Relaxed structures: Ca2NH

In Ca2NH, one N atom in 9 was replaced by C, O or Si. All runs used one cell of 36 atoms, in which the atoms and the lattice relaxed.

Ca2NH (P-3m1), relaxed in PBE (Quantum ESPRESSO):
{"group": "P-3m1", "cell": {"a": 3.506, "c": 6.167}, "sites": [["Ca", "2d", "1/3", "2/3", 0.7076], ["H", "1a", 0, 0, 0], ["N", "1b", 0, 0, 0.5]]}

C substituting for N in Ca2NH (P-3m1), 1 in 9, spin-polarized, relaxed in PBE (Quantum ESPRESSO):
{"group": "R-3m", "cell": {"a": 10.606, "c": 18.458}, "sites": [["C", "3b", 0, 0, 0.5], ["Ca", "18h", 0.1032, 0.5516, 0.0974], ["Ca", "18h", 0.1103, 0.5551, 0.4307], ["Ca", "18h", 0.111, 0.222, 0.0976], ["H", "3a", 0, 0, 0], ["H", "6c", 0, 0, 0.3389], ["H", "18f", 0, 0.3324, 0], ["N", "6c", 0, 0, 0.1678], ["N", "18g", 0, 0.3362, 0.5]]}

O substituting for N in Ca2NH (P-3m1), 1 in 9, spin-polarized, relaxed in PBE (Quantum ESPRESSO):
{"group": "R-3m", "cell": {"a": 10.509, "c": 18.336}, "sites": [["Ca", "18h", 0.1086, 0.5543, 0.0956], ["Ca", "18h", 0.1108, 0.5554, 0.4295], ["Ca", "18h", 0.1109, 0.2217, 0.0966], ["H", "3a", 0, 0, 0], ["H", "6c", 0, 0, 0.3388], ["H", "18f", 0, 0.3388, 0], ["N", "6c", 0, 0, 0.1681], ["N", "18g", 0, 0.3301, 0.5], ["O", "3b", 0, 0, 0.5]]}

Si substituting for N in Ca2NH (P-3m1), 1 in 9, spin-polarized, relaxed in PBE (Quantum ESPRESSO):
{"group": "R-3m", "cell": {"a": 10.723, "c": 18.893}, "sites": [["Ca", "18h", 0.082, 0.541, 0.0924], ["Ca", "18h", 0.1087, 0.5543, 0.7639], ["Ca", "18h", 0.1094, 0.2187, 0.7676], ["H", "3a", 0, 0, 0], ["H", "6c", 0, 0, 0.317], ["H", "18f", 0, 0.3386, 0], ["N", "6c", 0, 0, 0.1617], ["N", "18g", 0, 0.3387, 0.5], ["Si", "3b", 0, 0, 0.5]]}
